Relaxed structures: amorphous As37Ge31S32

A learned potential made each cell by melting and quenching, and DFT then relaxed it at 0 K.

A cell of the glass, with its volume free (As36Ge30S31), relaxed in r2SCAN+rVV10:
97
Lattice="13.5042 0 0 0 13.5042 0 0 0 13.5042" pbc="T T T"
S 3.96 9.357 0.21
S 4.802 2.769 0.341
S 10.301 12.758 0.436
Ge 10.263 10.549 0.612
As 7.837 9.988 1.076
S 6.678 13.128 1.125
As 2.853 12.955 1.412
Ge 4.9 0.874 1.621
As 1.557 6.139 1.78
As 9.76 6.675 2.223
Ge 11.844 7.958 2.155
As 1.264 1.165 2.311
As 3.919 6.716 2.298
S 11.455 10.152 2.511
S 8.8 1.768 2.911
S 11.472 3.962 2.949
Ge 8.243 12.969 2.866
As 12.551 0.064 3.001
Ge 8.422 8.56 2.995
As 1.482 9.647 3.083
S 4.991 10.596 3.312
As 0.37 7.476 3.495
As 3.38 4.674 3.617
Ge 3.699 8.775 3.749
As 4.624 1.545 3.913
As 5.7 3.792 3.988
S 6.83 7.307 4.036
Ge 12.197 2.239 4.249
Ge 10.29 5.368 4.207
Ge 6.505 0.056 4.596
As 0.869 3.185 4.711
S 8.93 9.857 4.742
As 1.845 0.868 4.758
Ge 8.963 2.224 5.059
Ge 0.999 10.793 5.225
S 8.607 4.444 5.345
As 13.216 12.932 5.315
Ge 5.323 11.496 5.378
S 11.471 6.591 5.688
S 4.012 8.246 5.911
Ge 7.78 8.267 5.876
As 3.01 12.015 5.936
S 10.927 1.844 6.048
As 2.938 5.518 5.975
S 7.468 1.151 6.326
Ge 4.921 4.076 6.311
S 0.482 9.006 6.567
Ge 5.761 9.46 6.652
As 1.039 4.226 6.917
S 4.373 2.047 7.049
Ge 9.784 7.276 7.048
S 10.344 9.343 7.847
S 6.226 5.022 7.879
Ge 2.496 2.625 8.101
Ge 12.513 9.331 8.204
Ge 2.682 12.508 8.276
S 1.28 0.802 8.455
S 4.907 9.498 8.721
As 9.553 5.598 8.848
S 7.888 11.564 8.781
S 12.689 11.361 9.09
S 4.634 13.216 9.126
Ge 5.808 11.362 9.52
S 13.162 7.671 9.585
As 7.91 1.828 9.673
Ge 6.295 3.678 9.719
As 7.754 7.104 9.785
Ge 1.261 11.428 9.964
As 3.807 3.3 10.179
S 13.06 4.419 10.215
Ge 11.591 6.158 10.155
As 3.286 5.667 10.292
S 2.314 9.525 10.489
As 9.648 3.227 10.663
Ge 11.454 1.402 11.046
Ge 8.345 11.051 10.984
As 8.95 8.593 11.398
Ge 1.241 5.111 11.536
As 7.005 5.334 11.463
S 6.167 11.326 11.703
Ge 9.587 13.152 11.77
As 0.674 12.87 11.863
As 5.243 8.44 12.022
As 7.53 1.064 12.066
As 11.81 9.975 12.215
As 4.745 5.983 12.309
Ge 3.179 2.246 12.402
S 10.976 6.152 12.354
As 3.039 13.262 12.492
Ge 1.963 9.407 12.679
S 1.285 3.338 12.927
As 9.032 2.915 13.035
As 1.028 7.12 13.06
S 11.181 2.169 13.243
Ge 12.205 7.792 13.231
As 7.434 7.964 13.22
As 0.241 11.044 13.492

A cell of the glass, with its volume free (As38Ge32S33), relaxed in r2SCAN+rVV10:
103
Lattice="13.6178 0 0 0 13.6178 0 0 0 13.6178" pbc="T T T"
As 1.248 8.241 0.234
S 4.892 7.999 0.274
S 10.575 11.963 0.269
As 10.977 5.494 0.589
Ge 13.336 6.216 0.665
S 10.503 1.628 1.046
Ge 10.24 9.978 1.136
As 4.319 11.602 1.305
Ge 12.758 11.791 1.36
S 3.954 1.548 1.567
S 0.326 1.551 2.012
Ge 10.38 3.624 2.1
S 8.205 9.726 2.08
S 6.976 5.989 2.401
Ge 5.471 4.181 2.463
S 11.932 9.849 2.573
As 2.17 11.777 2.57
Ge 2.275 0.659 2.718
As 1.305 8.535 2.722
As 7.736 13.074 2.975
As 0.078 6.436 3.104
Ge 8.792 5.21 3.401
As 3.675 8.04 3.389
As 1.529 4.516 3.487
As 10.436 7.057 3.486
As 8.259 1.797 3.674
As 3.708 5.577 3.932
Ge 12.899 1.424 3.972
S 11.504 3.202 4.017
S 11.912 12.994 3.952
Ge 8.963 8.94 4.059
As 5.594 13.391 4.269
As 5.995 2.24 4.49
S 2.737 1.621 4.701
As 3.03 11.503 4.845
As 8.868 12.312 5.065
S 7.064 8.685 5.261
S 8.076 4.771 5.503
As 0.366 4.235 5.644
As 9.512 1.03 5.7
As 11.363 7.115 5.731
As 3.327 8.419 5.808
Ge 10.628 9.713 5.777
Ge 12.255 11.72 5.829
As 0.839 1.785 5.874
As 0.822 8.316 5.918
As 1.001 10.868 6.059
As 6.705 12.425 6.315
As 3.999 6.015 6.368
Ge 9.535 5.878 6.834
Ge 6.268 2.429 6.92
S 4.287 1.322 7.359
Ge 1.807 5.21 7.379
Ge 7.779 8.908 7.375
As 7.857 0.654 7.46
S 11.761 12.952 7.624
S 9.513 10.259 7.674
As 1.939 11.993 8.028
S 10.268 4.137 8.08
As 0.573 7.23 8.103
Ge 6.371 4.619 8.284
S 8.34 6.995 8.382
S 5.964 9.703 8.383
As 13.086 2.348 8.812
Ge 0.054 13.481 8.774
As 2.642 8.221 9.065
As 1.608 3.542 9.419
As 8.514 3.551 9.351
S 12.69 9.735 9.419
Ge 4.529 1.295 9.512
Ge 1.245 10.219 9.67
S 4.936 3.515 10.085
S 6.253 0.186 10.321
S 2.68 0.338 10.278
Ge 6.097 9.063 10.532
S 5.845 6.8 10.605
S 12.429 6.063 10.779
S 10.217 0.995 11.09
Ge 12.047 2.322 11.104
Ge 0.876 5.208 11.122
As 13.026 12.65 11.058
As 8.988 5.175 11.174
S 4.42 10.339 11.227
As 2.137 7.287 11.267
S 8.071 9.489 11.414
Ge 11.422 10.271 11.409
As 1.424 11.386 11.848
Ge 11.242 4.562 11.959
Ge 2.201 1.642 12.156
Ge 5.818 3.232 12.2
Ge 4.306 6.626 12.232
S 13.478 0.893 12.341
Ge 5.724 0.735 12.447
Ge 8.301 7.634 12.746
Ge 9.088 1.741 12.916
As 8.002 3.953 13.054
S 10.558 8.409 13.136
As 13.418 10.089 13.094
S 0.884 4.473 13.271
S 4.405 4.624 13.316
Ge 3.521 9.78 13.33
S 7.597 0.16 13.495
Ge 3.628 13.561 13.541

A cell of the glass, with its volume free (As36Ge30S31), relaxed in r2SCAN+rVV10:
97
Lattice="13.45 0 0 0 13.45 0 0 0 13.45" pbc="T T T"
S 0.861 6.565 0.222
As 3.557 4.037 0.293
Ge 0.563 8.843 0.296
Ge 8.05 5.155 0.899
As 10.193 6.62 0.851
S 4.291 8.585 1.025
As 10.666 10.816 1.254
S 11.75 1.673 1.541
S 2.369 0.568 1.614
S 8.776 3.319 1.943
Ge 8.805 9.322 1.959
Ge 0.556 12.702 2.049
S 6.4 6.042 2.212
S 7.138 10.805 2.165
Ge 12.648 9.467 2.261
Ge 4.645 4.641 2.368
As 11.855 5.661 2.389
S 5.098 2.618 3.241
S 0.779 10.785 3.246
As 12.25 0.436 3.331
S 4.101 11.51 3.408
As 8.589 13.43 3.426
Ge 3.068 1.63 3.472
Ge 10.049 4.397 3.511
As 10.61 11.948 3.496
S 3.439 5.97 3.723
S 1.317 2.969 3.82
As 12.046 7.653 3.897
Ge 6.03 10.635 4.103
Ge 9.622 8.196 4.156
As 8.461 6.022 4.504
S 5.925 8.434 4.465
Ge 3.768 13.18 4.85
As 11.098 2.829 4.983
Ge 2.282 4.559 5.046
As 9.071 1.543 5.313
Ge 7.22 12.403 5.272
S 5.632 0.384 5.929
S 0.674 5.763 5.88
Ge 5.383 4.944 6.132
S 1.845 8.964 6.07
S 3.596 3.565 6.516
Ge 9.26 9.571 6.467
S 0.044 12.702 6.532
As 10.355 13.22 6.471
Ge 9.248 5.647 6.749
Ge 5.632 8.342 6.678
Ge 2.266 12.576 6.667
As 8.437 11.85 7.332
S 4.347 6.716 7.432
S 5.079 10.351 7.396
Ge 1.77 7.138 7.487
As 7.91 7.703 7.489
Ge 2.784 10.355 7.494
As 8.704 3.392 7.619
S 11.237 6.038 7.695
S 11.03 9.507 7.912
S 2.991 0.755 7.978
As 6.467 4.066 8.411
As 11.124 1.006 8.453
S 0.518 3.214 8.673
As 12.992 12.822 8.77
As 10.87 7.679 9.202
Ge 1.201 1.168 9.262
As 6.123 1.785 9.306
Ge 9.159 13.393 9.644
As 2.068 10.44 9.822
As 9.627 3.576 9.943
As 8.383 7.667 9.859
S 0.053 6.111 10.107
As 3.665 4.773 10.223
Ge 7.798 5.197 10.234
As 6 10.996 10.326
As 3.781 12.083 10.444
Ge 1.255 4.252 10.516
As 5.46 8.587 10.732
As 2.983 8.399 10.821
As 8.066 1.904 10.926
Ge 4.333 2.491 10.915
S 9.757 11.675 11.066
As 2.272 1.132 11.474
S 12.335 1.829 11.535
S 12.515 8.951 12.03
Ge 12.767 6.737 12.074
As 4.335 5.915 12.34
Ge 6.584 4.772 12.351
S 10.878 5.574 12.412
As 0.749 2.832 12.487
As 6.09 11.63 12.769
As 3.594 11.89 12.892
Ge 2.854 9.536 13.033
As 9.586 12.797 12.96
As 5.508 2.626 13.058
Ge 5.958 9.226 13.088
Ge 11.843 0.356 13.162
S 0.078 12.266 13.323
S 8.002 8.36 13.448

A cell of the glass, with its volume free (As38Ge32S33), relaxed in r2SCAN+rVV10:
103
Lattice="13.6806 0 0 0 13.6806 0 0 0 13.6806" pbc="T T T"
Ge 0.386 5.341 0.001
As 6.788 12.698 0.017
As 10.692 10.062 0.145
S 4.523 7.582 0.666
S 9.373 4.491 0.754
Ge 6.014 9.307 0.801
Ge 12.7 11.23 1.009
As 4.883 11.434 1.119
Ge 7.118 5.013 1.167
S 6.438 2.663 1.292
S 3.35 4.586 1.323
S 1.987 13.107 1.435
Ge 8.778 2.078 1.583
As 3.797 0.758 1.699
S 12.125 13.317 1.835
S 0.452 2.689 2.306
As 12.492 7.035 2.273
Ge 1.754 8.907 2.28
As 7.543 13.217 2.305
Ge 2.69 2.832 2.543
S 8.956 11.484 2.454
Ge 0.387 0.456 2.579
S 6.984 8.461 2.652
S 0.001 10.328 2.839
As 1.027 6.708 3.183
Ge 4.761 7.483 3.162
As 11.407 5.06 3.373
As 5.616 11.979 3.396
As 11.255 8.794 3.598
S 3.564 9.467 3.568
S 8.768 2.725 3.789
Ge 7.599 10.37 4.053
As 9.787 6.762 4.208
As 9.555 0.779 4.568
S 1.041 0.013 4.667
S 3.198 3.53 4.675
Ge 7.57 5.304 4.828
S 11.542 1.763 5.025
Ge 5.415 3.58 5.49
As 12.703 4.688 5.474
Ge 0.234 6.797 5.507
S 11.708 11.872 5.475
As 5.942 1.153 5.643
Ge 12.801 0.095 5.81
Ge 12.138 8.406 5.888
S 1.359 10.405 5.925
S 7.005 7.283 6.098
Ge 4.601 7.197 6.348
As 1.146 3.027 6.394
S 8.804 4.031 6.554
As 10.071 7.358 6.648
Ge 8.148 0.714 6.674
Ge 12.971 10.549 6.821
Ge 10.757 5.04 6.972
As 7.818 11.938 7.012
As 2.032 6.775 7.155
S 4.528 9.351 7.288
As 2.66 13.397 7.322
Ge 4.925 0.594 7.779
Ge 4.406 3.992 7.78
Ge 2.451 9.88 7.821
As 1.921 4.524 8.144
As 12.908 0.568 8.211
Ge 7.515 6.29 8.302
As 1.459 1.512 8.47
As 9.811 12.277 8.489
S 5.061 6.015 8.581
As 6.039 12.289 8.735
S 1.185 8.238 8.76
As 9.13 0.976 8.989
S 11.318 4.129 8.953
As 13.501 11.986 8.973
S 4.992 2.346 9.233
As 2.308 11.884 9.287
As 10.846 7.416 9.624
S 7.542 8.302 9.551
As 12.676 5.702 9.9
S 11.707 9.368 10.299
As 8.598 11.362 10.437
As 7.369 13.535 10.383
Ge 2.922 6.539 10.685
As 8.465 4.808 10.812
S 4.221 8.463 10.996
Ge 6.332 7.798 11.354
Ge 12.596 12.369 11.361
S 4.573 4.764 11.587
S 12.992 0.833 11.715
As 9.765 6.749 11.748
S 1.221 3.737 12.149
Ge 10.315 11.829 12.109
As 11.794 5.325 12.176
Ge 10.022 3.49 12.352
Ge 6.64 5.505 12.359
As 12.5 8.98 12.426
S 1.533 7.155 12.617
S 7.309 9.355 12.685
As 0.43 10.932 12.665
As 3.851 1.192 12.941
As 6.304 1.411 12.947
Ge 3.259 3.57 12.989
S 9.682 0.026 13.098
Ge 11.467 1.487 13.368
Ge 2.708 8.996 13.557

A cell of the glass, with its volume free (As36Ge30S31), relaxed in r2SCAN+rVV10:
97
Lattice="13.4033 0 0 0 13.4033 0 0 0 13.4033" pbc="T T T"
S 5.978 3.954 0.022
Ge 6.763 6.027 0.256
S 1.78 4.469 0.407
As 4.777 7.345 0.912
Ge 11.607 1.92 0.965
Ge 13.095 8.619 1.091
S 0.33 1.288 1.282
As 9.95 0.129 1.381
Ge 10.042 7.085 1.781
S 11.614 3.975 1.893
S 9.053 9.107 1.973
As 8.283 5.403 2.142
Ge 0.465 4.331 2.278
S 3.634 0.929 2.526
S 0.268 6.656 2.583
Ge 5.464 2.389 2.741
As 5.743 8.538 2.852
S 3.549 10.881 3.007
As 8.661 1.402 3.091
S 3.988 4.39 3.16
As 7.441 12.618 3.458
Ge 1.975 9.281 3.645
Ge 11.661 6.793 3.652
As 6.956 6.632 3.895
Ge 1.998 3.377 4.127
Ge 3.098 12.818 4.07
Ge 9.457 9.386 4.151
S 4.106 7.917 4.343
As 0.676 12.744 4.355
S 11.656 8.899 4.485
S 10.377 1.438 4.617
As 9.471 11.769 4.632
S 6.23 2.473 4.983
Ge 4.666 5.716 4.977
As 11.686 4.867 5.159
Ge 0.279 1.719 5.25
Ge 6.413 0.276 5.428
S 2.031 5.22 5.555
As 8.013 8.062 5.681
As 6.508 10.179 5.846
As 3.509 2.041 6.184
As 2.001 9.604 6.193
As 4.227 13.022 6.274
Ge 0.046 5.803 6.533
Ge 9.721 5.708 6.559
As 1 11.792 6.628
Ge 9.569 1.579 6.731
As 11.954 11.432 6.75
As 8.593 11.222 6.876
S 8.636 3.63 7.033
S 1.524 1.687 7.199
Ge 0.291 8.18 7.203
As 7.745 0.065 7.487
Ge 4.246 5.68 7.604
S 5.353 9.612 7.659
As 11.577 9.271 7.787
S 11.477 1.506 7.951
As 4.761 3.209 7.998
S 13.397 4.491 8.355
S 6.461 6.387 8.495
S 10.341 6.296 8.848
Ge 11.832 12.812 8.767
Ge 6.793 8.671 9.249
As 2.779 3.132 9.447
Ge 9.638 4.08 9.531
As 0.762 7.696 9.579
Ge 12.502 5.953 9.826
As 1.146 10.746 9.831
As 12.476 9.44 10.116
As 0.523 13.096 10.095
Ge 7.444 5.185 10.211
As 3.571 0.949 10.418
As 4.467 11.243 10.528
As 5.971 1.492 10.578
S 4.711 8.89 10.636
As 10.401 12.123 10.695
As 9.551 1.044 10.87
S 3.602 4.638 10.928
S 13.34 2.827 11.184
Ge 5.678 3.828 11.226
As 6.902 11.722 11.205
S 7.746 6.81 11.795
Ge 11.271 2.403 12.017
S 10.202 4.41 12.072
As 12.377 12.869 12.055
Ge 1.541 10.285 12.246
Ge 12.339 5.438 12.388
S 2.983 1.132 12.606
As 6.31 0.197 12.718
S 1.352 8.15 12.922
Ge 5.15 9.3 12.875
S 7.207 10.202 12.851
As 3.7 11.29 12.929
Ge 1.259 2.48 12.999
As 8.482 1.333 13.077
S 11.184 7.498 13.269
S 13.235 11.277 13.385

A cell of the glass, with its volume free (As38Ge32S33), relaxed in r2SCAN+rVV10:
103
Lattice="13.8144 0 0 0 13.8144 0 0 0 13.8144" pbc="T T T"
As 11.184 2.59 0.065
As 10.848 11.831 0.373
Ge 13.377 11.579 0.526
S 0.16 0.087 0.604
Ge 6.061 0.16 0.763
S 1.896 2.901 1.118
S 10.915 8.048 1.141
As 9.545 1.102 1.194
As 0.872 8.459 1.197
As 8.111 3.207 1.385
S 5.96 6.485 1.416
As 7.316 11.93 1.363
As 3.38 11.368 1.591
As 5.615 10.288 2.005
Ge 0.28 1.861 2.243
As 6.046 2.194 2.289
As 12.02 3.145 2.347
Ge 3.996 5.633 2.293
Ge 11.788 9.527 2.543
As 0.244 10.384 2.554
S 10.629 11.47 2.582
Ge 2.193 7.368 3.03
Ge 6.877 5.162 3.057
S 0.589 5.678 3.18
As 10.585 1.419 3.455
S 8.285 8.906 3.601
S 1.493 1.072 3.966
Ge 5.729 11.235 4.243
As 7.167 1.311 4.301
S 4.409 13.051 4.279
Ge 8.144 6.836 4.438
As 8.939 3.074 4.457
S 5.004 5.545 4.506
Ge 3.67 3.562 4.645
As 11.807 8.293 4.663
As 10.543 6.213 4.86
S 1.844 8.595 5.032
S 7.709 12.034 5.013
Ge 0.604 5.184 5.349
S 5.006 9.57 5.545
Ge 8.621 10.06 5.492
S 12.885 3.451 5.559
As 0.615 12.111 5.733
Ge 0.269 1.577 5.811
Ge 0.099 7.606 5.925
As 11.084 10.264 5.916
Ge 5.434 2.146 5.984
S 12.774 13.616 6.07
S 2.441 4.667 6.407
As 4.837 13.509 6.494
Ge 9.104 2.442 6.832
Ge 7.202 7.105 6.77
S 9.733 0.327 6.995
Ge 2.419 13.181 7.163
Ge 10.538 6.507 7.294
S 1.692 1.561 7.573
As 5.586 10.229 7.632
As 7.894 9.25 7.681
As 6.903 2.781 7.934
As 11.132 8.909 7.946
S 8.589 5.721 7.97
Ge 0.278 10.985 7.955
As 5.269 6.48 8.205
As 13.597 8.549 8.208
Ge 10.694 3.409 8.528
S 11.974 5.314 8.517
As 7.009 0.435 8.606
S 4.46 8.556 8.645
S 2.252 11.632 8.826
S 12.209 1.841 8.973
Ge 0.223 3.25 9.108
S 12.62 12.05 9.333
Ge 9.451 0.186 9.389
S 9.05 11.614 9.629
Ge 10.979 10.638 9.839
S 3.538 4.042 10.066
Ge 6.597 6.54 10.36
S 5.027 12.398 10.354
S 9.496 3.208 10.475
As 9.953 7.4 10.621
Ge 5.861 0.648 10.691
As 7.834 8.686 10.679
Ge 4.005 2.168 11.294
S 2.156 0.921 11.385
Ge 8.126 4.764 11.365
Ge 0.53 2.493 11.574
As 11.593 8.984 11.564
S 4.942 7.032 11.848
Ge 3.821 5.136 12.018
As 4.819 11.352 12.305
S 9.627 6.107 12.459
As 7.432 0.808 12.553
As 12.659 0.933 12.736
S 0.959 10.978 12.668
As 7.293 11.425 12.792
Ge 7.051 3.202 12.962
S 1.89 5.865 12.953
As 7.73 9.01 13.165
As 4.634 3.316 13.402
Ge 10.151 9.548 13.435
As 0.593 4.109 13.496
As 2.553 9.678 13.689
As 3.886 13.115 13.756
